Relaxed structures: Sr6HfO8

In Sr6HfO8, a fraction x of the Sr atoms was replaced by Ca. Every composition used one cell of 15 atoms with 6 of these sites, and the atoms and the lattice relaxed.

Sr6HfO8 (Fm-3m), relaxed in r2SCAN (VASP):
{"group": "Fm-3m", "cell": {"a": 10.143}, "sites": [["Hf", "4a", 0, 0, 0], ["O", "8c", 0.25, 0.25, 0.25], ["O", "24e", 0, 0, 0.2089], ["Sr", "24d", 0, 0.25, 0.25]]}

Sr5CaHfO8 (Immm), relaxed in PBEsol (VASP):
{"group": "Immm", "cell": {"a": 6.998, "b": 7.137, "c": 9.971}, "sites": [["Ca", "2b", 0, 0.5, 0.5], ["Hf", "2a", 0, 0, 0], ["O", "4i", 0, 0, 0.2106], ["O", "4j", 0, 0.5, 0.2557], ["O", "8n", 0.2158, 0.2077, 0], ["Sr", "2d", 0, 0.5, 0], ["Sr", "8k", 0.25, 0.25, 0.25]]}

Sr3Ca3HfO8 (C2/m), relaxed in PBEsol (VASP):
{"group": "C2/m", "cell": {"a": 9.792, "b": 9.801, "c": 6.862, "beta": 134.32}, "sites": [["Ca", "2c", 0, 0, 0.5], ["Ca", "4f", 0.25, 0.25, 0.5], ["Hf", "2a", 0, 0, 0], ["O", "4g", 0, 0.2145, 0], ["O", "4h", 0, 0.2445, 0.5], ["O", "4i", 0.2085, 0, 0.9906], ["O", "4i", 0.2118, 0, 0.4319], ["Sr", "2d", 0, 0.5, 0.5], ["Sr", "4e", 0.25, 0.25, 0]]}

SrCa5HfO8 (Immm), relaxed in PBEsol (VASP):
{"group": "Immm", "cell": {"a": 6.709, "b": 6.854, "c": 9.599}, "sites": [["Ca", "2b", 0, 0.5, 0.5], ["Ca", "8k", 0.25, 0.25, 0.25], ["Hf", "2a", 0, 0, 0], ["O", "4i", 0, 0, 0.2193], ["O", "4j", 0, 0.5, 0.2555], ["O", "8n", 0.2226, 0.213, 0], ["Sr", "2d", 0, 0.5, 0]]}

Ca6HfO8 (Fm-3m), relaxed in r2SCAN (VASP):
{"group": "Fm-3m", "cell": {"a": 9.547}, "sites": [["Ca", "24d", 0, 0.25, 0.25], ["Hf", "4a", 0, 0, 0], ["O", "8c", 0.25, 0.25, 0.25], ["O", "24e", 0, 0, 0.2192]]}
